Relaxed structures from a DFT study of the reaction Si3H8(g) → SiH(SiH3)2* + H* (dissociative adsorption) at neighbouring atoms of two dimers in one row (bare Si and bare Si) on clean Si(001)-2×1

They can include metastable forms and reference structures, such as a clean host or a free molecule. Learned potentials proposed many of the starting structures, and made any amorphous part.

A slab (H40Si115), relaxed in r2SCAN+rVV10 with the first 64 atoms held:
155
Lattice="15.3748 0 0 0 15.3748 0 0 0 27.5" pbc="T T F"
H 1.922 0.789 6
H 5.766 0.789 6
H 9.609 0.789 6
H 13.453 0.789 6
H 1.922 3.055 6
H 5.766 3.055 6
H 9.609 3.055 6
H 13.453 3.055 6
H 1.922 4.633 6
H 5.766 4.633 6
H 9.609 4.633 6
H 13.453 4.633 6
H 1.922 6.899 6
H 5.766 6.899 6
H 9.609 6.899 6
H 13.453 6.899 6
H 1.922 8.476 6
H 5.766 8.476 6
H 9.609 8.476 6
H 13.453 8.476 6
H 1.922 10.742 6
H 5.766 10.742 6
H 9.609 10.742 6
H 13.453 10.742 6
H 1.922 12.32 6
H 5.766 12.32 6
H 9.609 12.32 6
H 13.453 12.32 6
H 1.922 14.586 6
H 5.766 14.586 6
H 9.609 14.586 6
H 13.453 14.586 6
Si 1.922 1.922 6.968
Si 5.766 1.922 6.968
Si 9.609 1.922 6.968
Si 13.453 1.922 6.968
Si 1.922 5.766 6.968
Si 5.766 5.766 6.968
Si 9.609 5.766 6.968
Si 13.453 5.766 6.968
Si 1.922 9.609 6.968
Si 5.766 9.609 6.968
Si 9.609 9.609 6.968
Si 13.453 9.609 6.968
Si 1.922 13.453 6.968
Si 5.766 13.453 6.968
Si 9.609 13.453 6.968
Si 13.453 13.453 6.968
Si 0 1.922 8.327
Si 3.844 1.922 8.327
Si 7.687 1.922 8.327
Si 11.531 1.922 8.327
Si 0 5.766 8.327
Si 3.844 5.766 8.327
Si 7.687 5.766 8.327
Si 11.531 5.766 8.327
Si 0 9.609 8.327
Si 3.844 9.609 8.327
Si 7.687 9.609 8.327
Si 11.531 9.609 8.327
Si 0 13.453 8.327
Si 3.844 13.453 8.327
Si 7.687 13.453 8.327
Si 11.531 13.453 8.327
Si 3.859 0 9.685
Si 7.629 0 9.682
Si 11.549 0.001 9.687
Si 15.307 0 9.683
Si 3.909 3.844 9.682
Si 7.673 3.844 9.683
Si 11.594 3.844 9.685
Si 15.359 3.844 9.687
Si 3.859 7.687 9.685
Si 7.628 7.688 9.682
Si 11.549 7.687 9.687
Si 15.307 7.687 9.683
Si 3.907 11.531 9.679
Si 7.673 11.531 9.683
Si 11.595 11.531 9.681
Si 15.352 11.531 9.681
Si 1.888 0 10.94
Si 1.955 3.844 10.942
Si 9.638 3.844 10.944
Si 1.888 7.687 10.94
Si 9.582 7.689 10.946
Si 1.947 11.531 10.928
Si 9.642 11.531 10.938
Si 9.582 15.373 10.946
Si 5.739 0 11.137
Si 5.797 3.844 11.14
Si 13.483 3.844 11.145
Si 5.739 7.687 11.137
Si 13.424 7.689 11.149
Si 5.794 11.531 11.135
Si 13.48 11.531 11.142
Si 13.423 15.373 11.148
Si 1.924 1.921 12.27
Si 9.606 1.922 12.271
Si 1.923 5.767 12.27
Si 9.606 5.765 12.271
Si 1.915 9.616 12.257
Si 9.61 9.611 12.265
Si 1.914 13.446 12.258
Si 9.61 13.451 12.266
Si 5.771 1.921 12.546
Si 5.771 5.767 12.546
Si 5.77 9.609 12.541
Si 5.77 13.453 12.54
Si 13.453 1.923 12.557
Si 13.453 5.765 12.556
Si 13.442 9.614 12.557
Si 13.442 13.448 12.556
Si 0.11 1.816 13.809
Si 7.791 1.81 13.81
Si 3.745 2.029 13.8
Si 11.421 2.028 13.804
Si 3.746 5.661 13.8
Si 11.421 5.659 13.804
Si 0.109 5.87 13.809
Si 7.79 5.876 13.81
Si 0.104 9.505 13.803
Si 7.805 9.517 13.777
Si 3.736 9.719 13.777
Si 11.414 9.741 13.813
Si 3.736 13.345 13.777
Si 11.414 13.322 13.813
Si 7.804 13.545 13.777
Si 0.104 13.556 13.802
Si 1.005 3.843 14.539
Si 8.668 3.843 14.544
Si 2.865 7.692 14.529
Si 10.549 7.7 14.521
Si 0.991 11.531 14.546
Si 2.863 15.373 14.528
Si 10.548 15.362 14.521
Si 8.592 11.531 14.69
Si 8.327 7.707 15.238
Si 3.237 11.532 15.242
Si 8.327 15.354 15.239
Si 3.232 3.844 15.26
Si 10.892 3.844 15.26
Si 0.644 7.691 15.259
Si 10.909 11.531 15.326
Si 0.643 15.37 15.259
H 5.36 9.055 16.203
H 7.726 11.532 16.244
H 5.365 14.016 16.197
Si 6.871 11.535 17.55
Si 5.644 9.532 17.58
Si 5.647 13.541 17.575
H 6.416 8.502 18.317
H 4.365 9.804 18.285
H 4.367 13.271 18.279
H 6.419 14.57 18.313
H 7.932 11.536 18.591

A slab (H40Si115), relaxed in r2SCAN+rVV10 with the first 64 atoms held:
155
Lattice="15.3748 0 0 0 15.3748 0 0 0 27.5" pbc="T T F"
H 1.922 0.789 6
H 5.766 0.789 6
H 9.609 0.789 6
H 13.453 0.789 6
H 1.922 3.055 6
H 5.766 3.055 6
H 9.609 3.055 6
H 13.453 3.055 6
H 1.922 4.633 6
H 5.766 4.633 6
H 9.609 4.633 6
H 13.453 4.633 6
H 1.922 6.899 6
H 5.766 6.899 6
H 9.609 6.899 6
H 13.453 6.899 6
H 1.922 8.476 6
H 5.766 8.476 6
H 9.609 8.476 6
H 13.453 8.476 6
H 1.922 10.742 6
H 5.766 10.742 6
H 9.609 10.742 6
H 13.453 10.742 6
H 1.922 12.32 6
H 5.766 12.32 6
H 9.609 12.32 6
H 13.453 12.32 6
H 1.922 14.586 6
H 5.766 14.586 6
H 9.609 14.586 6
H 13.453 14.586 6
Si 1.922 1.922 6.968
Si 5.766 1.922 6.968
Si 9.609 1.922 6.968
Si 13.453 1.922 6.968
Si 1.922 5.766 6.968
Si 5.766 5.766 6.968
Si 9.609 5.766 6.968
Si 13.453 5.766 6.968
Si 1.922 9.609 6.968
Si 5.766 9.609 6.968
Si 9.609 9.609 6.968
Si 13.453 9.609 6.968
Si 1.922 13.453 6.968
Si 5.766 13.453 6.968
Si 9.609 13.453 6.968
Si 13.453 13.453 6.968
Si 0 1.922 8.327
Si 3.844 1.922 8.327
Si 7.687 1.922 8.327
Si 11.531 1.922 8.327
Si 0 5.766 8.327
Si 3.844 5.766 8.327
Si 7.687 5.766 8.327
Si 11.531 5.766 8.327
Si 0 9.609 8.327
Si 3.844 9.609 8.327
Si 7.687 9.609 8.327
Si 11.531 9.609 8.327
Si 0 13.453 8.327
Si 3.844 13.453 8.327
Si 7.687 13.453 8.327
Si 11.531 13.453 8.327
Si 3.863 0 9.687
Si 7.627 0 9.684
Si 11.55 0.003 9.681
Si 15.312 0 9.682
Si 3.909 3.843 9.683
Si 7.67 3.844 9.686
Si 11.591 3.843 9.683
Si 15.357 3.844 9.685
Si 3.861 7.687 9.687
Si 7.625 7.688 9.686
Si 11.543 7.686 9.684
Si 15.309 7.687 9.681
Si 3.909 11.531 9.681
Si 7.672 11.531 9.685
Si 11.596 11.53 9.678
Si 15.357 11.532 9.684
Si 1.892 -0.001 10.941
Si 9.586 0.003 10.939
Si 1.954 3.843 10.94
Si 9.637 3.845 10.945
Si 1.888 7.687 10.94
Si 9.579 7.69 10.948
Si 1.953 11.532 10.936
Si 9.644 11.53 10.937
Si 5.74 -0.001 11.146
Si 13.424 0 11.137
Si 5.794 3.844 11.146
Si 13.479 3.843 11.14
Si 5.738 7.687 11.147
Si 13.42 7.687 11.137
Si 5.793 11.53 11.141
Si 13.48 11.532 11.138
Si 1.92 1.921 12.268
Si 9.606 1.922 12.271
Si 1.92 5.765 12.268
Si 9.608 5.766 12.273
Si 1.916 9.613 12.263
Si 9.607 9.612 12.27
Si 1.923 13.45 12.268
Si 9.621 13.457 12.252
Si 13.448 1.92 12.548
Si 13.447 5.765 12.545
Si 13.437 9.609 12.542
Si 13.443 13.455 12.543
Si 5.766 1.922 12.556
Si 5.766 5.765 12.557
Si 5.766 9.611 12.555
Si 5.773 13.448 12.552
Si 0.101 1.809 13.801
Si 7.793 1.811 13.812
Si 3.734 2.03 13.806
Si 11.422 2.025 13.805
Si 3.733 5.659 13.809
Si 11.425 5.663 13.805
Si 0.098 5.869 13.797
Si 7.794 5.871 13.812
Si 0.09 9.497 13.789
Si 7.807 9.52 13.788
Si 3.729 9.715 13.798
Si 11.42 9.734 13.809
Si 3.74 13.346 13.805
Si 11.422 13.332 13.804
Si 7.827 13.541 13.762
Si 0.096 13.561 13.793
Si 2.846 0 14.534
Si 0.977 3.841 14.538
Si 8.687 3.841 14.543
Si 2.842 7.688 14.537
Si 10.546 7.701 14.526
Si 0.959 11.526 14.526
Si 10.543 15.362 14.528
Si 8.613 11.533 14.7
Si 8.324 7.703 15.245
Si 3.183 11.528 15.25
Si 8.315 15.348 15.241
Si 3.201 3.843 15.264
Si 10.911 3.844 15.261
Si 0.613 7.687 15.252
Si 10.94 11.535 15.314
Si 0.622 15.369 15.262
H 5.97 12.698 16.026
H 8.035 11.47 16.348
H 5.324 9.117 16.514
Si 6.716 11.941 17.059
Si 5.71 9.924 17.697
H 6.694 9.18 18.522
H 4.52 10.253 18.52
H 8.977 13.629 18.496
Si 7.556 13.32 18.769
H 6.744 14.558 18.823
H 7.443 12.586 20.055

A slab (H40Si115), relaxed in r2SCAN+rVV10 with the first 64 atoms held:
155
Lattice="15.3748 0 0 0 15.3748 0 0 0 27.5" pbc="T T F"
H 1.922 0.789 6
H 5.766 0.789 6
H 9.609 0.789 6
H 13.453 0.789 6
H 1.922 3.055 6
H 5.766 3.055 6
H 9.609 3.055 6
H 13.453 3.055 6
H 1.922 4.633 6
H 5.766 4.633 6
H 9.609 4.633 6
H 13.453 4.633 6
H 1.922 6.899 6
H 5.766 6.899 6
H 9.609 6.899 6
H 13.453 6.899 6
H 1.922 8.476 6
H 5.766 8.476 6
H 9.609 8.476 6
H 13.453 8.476 6
H 1.922 10.742 6
H 5.766 10.742 6
H 9.609 10.742 6
H 13.453 10.742 6
H 1.922 12.32 6
H 5.766 12.32 6
H 9.609 12.32 6
H 13.453 12.32 6
H 1.922 14.586 6
H 5.766 14.586 6
H 9.609 14.586 6
H 13.453 14.586 6
Si 1.922 1.922 6.968
Si 5.766 1.922 6.968
Si 9.609 1.922 6.968
Si 13.453 1.922 6.968
Si 1.922 5.766 6.968
Si 5.766 5.766 6.968
Si 9.609 5.766 6.968
Si 13.453 5.766 6.968
Si 1.922 9.609 6.968
Si 5.766 9.609 6.968
Si 9.609 9.609 6.968
Si 13.453 9.609 6.968
Si 1.922 13.453 6.968
Si 5.766 13.453 6.968
Si 9.609 13.453 6.968
Si 13.453 13.453 6.968
Si 0 1.922 8.327
Si 3.844 1.922 8.327
Si 7.687 1.922 8.327
Si 11.531 1.922 8.327
Si 0 5.766 8.327
Si 3.844 5.766 8.327
Si 7.687 5.766 8.327
Si 11.531 5.766 8.327
Si 0 9.609 8.327
Si 3.844 9.609 8.327
Si 7.687 9.609 8.327
Si 11.531 9.609 8.327
Si 0 13.453 8.327
Si 3.844 13.453 8.327
Si 7.687 13.453 8.327
Si 11.531 13.453 8.327
Si 7.64 0.002 9.68
Si 11.537 0.002 9.683
Si 15.307 0 9.684
Si 3.909 3.844 9.682
Si 7.671 3.843 9.679
Si 11.588 3.843 9.679
Si 15.352 3.841 9.686
Si 3.867 7.694 9.694
Si 7.64 7.687 9.68
Si 11.538 7.685 9.682
Si 15.309 7.692 9.686
Si 3.915 11.529 9.683
Si 7.683 11.53 9.687
Si 11.584 11.53 9.68
Si 15.346 11.53 9.682
Si 3.87 15.372 9.69
Si 1.891 0.006 10.943
Si 1.95 3.842 10.936
Si 9.634 3.844 10.937
Si 1.947 11.526 10.925
Si 1.889 7.696 10.953
Si 9.584 7.698 10.958
Si 9.643 11.53 10.958
Si 9.583 15.362 10.96
Si 5.757 0.004 11.135
Si 13.414 0.004 11.134
Si 5.797 3.844 11.138
Si 13.474 3.841 11.138
Si 5.758 7.687 11.136
Si 13.415 7.681 11.132
Si 5.802 11.528 11.141
Si 13.469 11.53 11.136
Si 1.925 1.923 12.279
Si 9.612 1.926 12.261
Si 1.921 5.762 12.26
Si 9.612 5.761 12.263
Si 1.924 9.636 12.288
Si 9.602 9.61 12.286
Si 1.911 13.439 12.251
Si 9.598 13.448 12.288
Si 5.787 1.924 12.547
Si 13.43 1.921 12.55
Si 5.787 5.767 12.543
Si 13.438 5.761 12.541
Si 5.843 9.601 12.549
Si 13.408 9.602 12.533
Si 5.844 13.458 12.535
Si 13.399 13.458 12.534
Si 3.786 13.44 13.714
Si 0.091 1.823 13.795
Si 7.806 1.808 13.807
Si 11.407 2.02 13.808
Si 3.761 2.051 13.808
Si 3.736 5.662 13.754
Si 11.417 5.656 13.802
Si 0.097 5.865 13.784
Si 7.806 5.872 13.807
Si 0.054 9.463 13.79
Si 3.79 9.624 13.751
Si 7.849 9.575 13.831
Si 11.411 9.742 13.824
Si 11.404 13.319 13.83
Si 7.843 13.477 13.831
Si 0.06 13.57 13.765
Si 2.843 0.04 14.527
Si 0.991 3.847 14.526
Si 8.683 3.84 14.536
Si 10.552 7.701 14.518
Si 0.781 11.515 14.544
Si 10.527 15.353 14.528
Si 2.913 7.654 14.688
Si 3.129 11.545 14.954
Si 8.467 11.526 15.018
Si 3.217 3.872 15.24
Si 8.338 7.7 15.228
Si 0.618 15.37 15.234
Si 8.308 15.351 15.234
Si 10.905 3.842 15.264
Si 0.588 7.668 15.278
Si 10.901 11.527 15.323
H 3.545 7.459 16.315
H 5.691 8.573 16.381
H 7.812 11.522 16.364
Si 3.77 11.772 17.189
H 5.228 12.068 17.218
Si 4.597 8.108 17.265
H 3.029 12.909 17.8
H 5.015 6.927 18.056
H 1.988 9.398 18.41
Si 3.419 9.795 18.384
H 3.938 9.87 19.776

A slab (H43Si115, net moment 1 μB), relaxed in r2SCAN+rVV10 with the first 64 atoms held:
158
Lattice="15.3748 0 0 0 15.3748 0 0 0 27.5" pbc="T T F"
H 1.922 0.789 6
H 5.766 0.789 6
H 9.609 0.789 6
H 13.453 0.789 6
H 1.922 3.055 6
H 5.766 3.055 6
H 9.609 3.055 6
H 13.453 3.055 6
H 1.922 4.633 6
H 5.766 4.633 6
H 9.609 4.633 6
H 13.453 4.633 6
H 1.922 6.899 6
H 5.766 6.899 6
H 9.609 6.899 6
H 13.453 6.899 6
H 1.922 8.476 6
H 5.766 8.476 6
H 9.609 8.476 6
H 13.453 8.476 6
H 1.922 10.742 6
H 5.766 10.742 6
H 9.609 10.742 6
H 13.453 10.742 6
H 1.922 12.32 6
H 5.766 12.32 6
H 9.609 12.32 6
H 13.453 12.32 6
H 1.922 14.586 6
H 5.766 14.586 6
H 9.609 14.586 6
H 13.453 14.586 6
Si 1.922 1.922 6.968
Si 5.766 1.922 6.968
Si 9.609 1.922 6.968
Si 13.453 1.922 6.968
Si 1.922 5.766 6.968
Si 5.766 5.766 6.968
Si 9.609 5.766 6.968
Si 13.453 5.766 6.968
Si 1.922 9.609 6.968
Si 5.766 9.609 6.968
Si 9.609 9.609 6.968
Si 13.453 9.609 6.968
Si 1.922 13.453 6.968
Si 5.766 13.453 6.968
Si 9.609 13.453 6.968
Si 13.453 13.453 6.968
Si 0 1.922 8.327
Si 3.844 1.922 8.327
Si 7.687 1.922 8.327
Si 11.531 1.922 8.327
Si 0 5.766 8.327
Si 3.844 5.766 8.327
Si 7.687 5.766 8.327
Si 11.531 5.766 8.327
Si 0 9.609 8.327
Si 3.844 9.609 8.327
Si 7.687 9.609 8.327
Si 11.531 9.609 8.327
Si 0 13.453 8.327
Si 3.844 13.453 8.327
Si 7.687 13.453 8.327
Si 11.531 13.453 8.327
Si 3.859 -0.001 9.684
Si 7.632 0.001 9.693
Si 11.551 0.004 9.694
Si 15.336 0 9.681
Si 3.879 3.84 9.678
Si 7.656 3.842 9.677
Si 11.599 3.841 9.676
Si 15.362 3.844 9.684
Si 3.855 7.69 9.678
Si 7.638 7.688 9.685
Si 11.57 7.69 9.679
Si 15.339 7.689 9.682
Si 3.884 11.532 9.686
Si 7.655 11.531 9.685
Si 11.582 11.528 9.688
Si 15.356 11.53 9.688
Si 9.633 3.842 10.916
Si 9.608 7.708 10.937
Si 9.62 11.523 10.946
Si 1.905 0 10.963
Si 9.586 0 10.974
Si 1.938 3.844 10.965
Si 1.908 7.689 10.965
Si 1.936 11.531 10.964
Si 5.77 3.83 11.119
Si 13.482 3.846 11.135
Si 5.736 7.7 11.119
Si 13.451 7.692 11.128
Si 5.774 11.538 11.136
Si 13.471 11.525 11.14
Si 5.738 15.365 11.139
Si 13.443 15.371 11.125
Si 9.659 5.764 12.213
Si 1.921 1.921 12.281
Si 9.595 1.952 12.283
Si 1.926 5.766 12.281
Si 1.919 9.61 12.284
Si 9.602 9.609 12.282
Si 9.576 13.439 12.281
Si 1.918 13.454 12.282
Si 5.727 1.915 12.538
Si 13.501 1.916 12.528
Si 5.707 5.765 12.488
Si 13.498 5.771 12.532
Si 5.731 9.611 12.535
Si 13.469 9.604 12.548
Si 13.481 13.454 12.535
Si 5.751 13.453 12.557
Si 7.781 5.803 13.619
Si 11.448 5.78 13.742
Si 0.125 1.818 13.816
Si 7.757 1.798 13.788
Si 11.464 1.945 13.758
Si 3.722 2.022 13.81
Si 3.73 5.664 13.809
Si 0.127 5.868 13.812
Si 0.111 9.505 13.811
Si 7.769 9.617 13.762
Si 11.418 9.609 13.774
Si 3.726 9.719 13.811
Si 3.727 13.356 13.805
Si 11.439 13.399 13.763
Si 7.789 13.49 13.803
Si 0.113 13.56 13.811
Si 2.856 -0.001 14.533
Si 0.989 3.844 14.541
Si 2.869 7.692 14.531
Si 0.975 11.532 14.527
Si 10.474 15.364 14.545
Si 8.452 3.845 14.689
Si 8.401 7.657 14.929
Si 10.835 3.863 14.96
Si 10.808 7.676 14.985
Si 8.365 11.535 14.998
Si 10.772 11.511 15.01
Si 8.264 15.353 15.223
Si 3.219 3.844 15.266
Si 0.646 7.688 15.261
Si 3.197 11.541 15.255
Si 0.634 15.373 15.271
H 7.796 3.993 16.287
H 11.228 3.859 16.399
H 11.306 7.65 16.393
H 7.844 11.512 16.397
H 11.324 11.534 16.396
H 5.846 7.169 16.745
Si 7.325 7.167 16.95
Si 7.852 4.97 17.547
H 9.239 4.773 18.031
H 6.889 4.256 18.419
H 7.479 9.868 18.593
Si 7.947 8.475 18.793
H 9.428 8.453 18.888
H 7.367 7.932 20.048

A slab (H40Si115), relaxed in r2SCAN+rVV10 with the first 64 atoms held:
155
Lattice="15.3748 0 0 0 15.3748 0 0 0 27.5" pbc="T T F"
H 1.922 0.789 6
H 5.766 0.789 6
H 9.609 0.789 6
H 13.453 0.789 6
H 1.922 3.055 6
H 5.766 3.055 6
H 9.609 3.055 6
H 13.453 3.055 6
H 1.922 4.633 6
H 5.766 4.633 6
H 9.609 4.633 6
H 13.453 4.633 6
H 1.922 6.899 6
H 5.766 6.899 6
H 9.609 6.899 6
H 13.453 6.899 6
H 1.922 8.476 6
H 5.766 8.476 6
H 9.609 8.476 6
H 13.453 8.476 6
H 1.922 10.742 6
H 5.766 10.742 6
H 9.609 10.742 6
H 13.453 10.742 6
H 1.922 12.32 6
H 5.766 12.32 6
H 9.609 12.32 6
H 13.453 12.32 6
H 1.922 14.586 6
H 5.766 14.586 6
H 9.609 14.586 6
H 13.453 14.586 6
Si 1.922 1.922 6.968
Si 5.766 1.922 6.968
Si 9.609 1.922 6.968
Si 13.453 1.922 6.968
Si 1.922 5.766 6.968
Si 5.766 5.766 6.968
Si 9.609 5.766 6.968
Si 13.453 5.766 6.968
Si 1.922 9.609 6.968
Si 5.766 9.609 6.968
Si 9.609 9.609 6.968
Si 13.453 9.609 6.968
Si 1.922 13.453 6.968
Si 5.766 13.453 6.968
Si 9.609 13.453 6.968
Si 13.453 13.453 6.968
Si 0 1.922 8.327
Si 3.844 1.922 8.327
Si 7.687 1.922 8.327
Si 11.531 1.922 8.327
Si 0 5.766 8.327
Si 3.844 5.766 8.327
Si 7.687 5.766 8.327
Si 11.531 5.766 8.327
Si 0 9.609 8.327
Si 3.844 9.609 8.327
Si 7.687 9.609 8.327
Si 11.531 9.609 8.327
Si 0 13.453 8.327
Si 3.844 13.453 8.327
Si 7.687 13.453 8.327
Si 11.531 13.453 8.327
Si 3.866 0.001 9.689
Si 7.632 0 9.69
Si 11.54 0.002 9.692
Si 15.313 0.002 9.68
Si 3.9 3.839 9.674
Si 7.671 3.841 9.68
Si 11.594 3.841 9.68
Si 15.354 3.843 9.686
Si 3.863 7.688 9.682
Si 7.645 7.691 9.688
Si 11.56 7.692 9.68
Si 15.317 7.687 9.679
Si 3.902 11.532 9.679
Si 7.665 11.529 9.684
Si 11.577 11.527 9.689
Si 15.352 11.531 9.685
Si 1.892 0.001 10.94
Si 1.951 3.843 10.938
Si 9.639 3.834 10.934
Si 1.896 7.686 10.94
Si 1.948 11.533 10.938
Si 9.58 0.003 10.971
Si 9.609 7.704 10.951
Si 9.621 11.522 10.96
Si 5.744 0 11.149
Si 13.427 0.012 11.134
Si 5.783 3.829 11.12
Si 13.478 3.845 11.144
Si 5.744 7.691 11.129
Si 13.436 7.68 11.136
Si 5.784 11.538 11.136
Si 13.47 11.529 11.14
Si 9.671 5.765 12.222
Si 1.92 1.923 12.267
Si 9.604 1.934 12.296
Si 1.925 5.764 12.267
Si 1.921 9.61 12.263
Si 9.601 9.609 12.302
Si 9.57 13.443 12.276
Si 1.921 13.454 12.267
Si 5.746 5.752 12.505
Si 5.752 9.612 12.537
Si 13.462 9.603 12.542
Si 13.466 13.462 12.53
Si 5.769 1.927 12.557
Si 13.441 1.926 12.557
Si 13.446 5.765 12.552
Si 5.771 13.454 12.557
Si 7.816 5.771 13.65
Si 0.102 1.819 13.802
Si 7.795 1.836 13.823
Si 3.737 2.03 13.801
Si 11.422 2.061 13.829
Si 3.744 5.654 13.799
Si 11.416 5.669 13.792
Si 0.106 5.869 13.797
Si 0.11 9.498 13.801
Si 7.773 9.612 13.786
Si 11.438 9.605 13.795
Si 3.734 9.721 13.797
Si 3.738 13.347 13.799
Si 11.433 13.432 13.761
Si 7.799 13.513 13.81
Si 0.106 13.563 13.802
Si 2.853 0.001 14.535
Si 10.499 0.049 14.534
Si 0.993 3.844 14.54
Si 2.863 7.686 14.529
Si 0.987 11.531 14.534
Si 8.643 3.849 14.708
Si 8.41 7.647 14.935
Si 10.807 7.642 14.909
Si 8.36 11.549 14.994
Si 10.761 11.532 14.95
Si 8.287 15.366 15.232
Si 0.628 0.004 15.258
Si 3.223 3.844 15.265
Si 10.961 3.876 15.304
Si 0.64 7.682 15.254
Si 3.212 11.533 15.259
H 7.764 4.011 16.271
H 7.855 11.534 16.398
H 5.887 7.257 16.789
Si 7.367 7.168 16.977
Si 7.786 4.933 17.544
H 9.124 4.688 18.127
H 6.726 4.295 18.365
H 7.589 9.866 18.61
Si 8.051 8.47 18.8
H 9.533 8.438 18.863
H 7.497 7.938 20.071
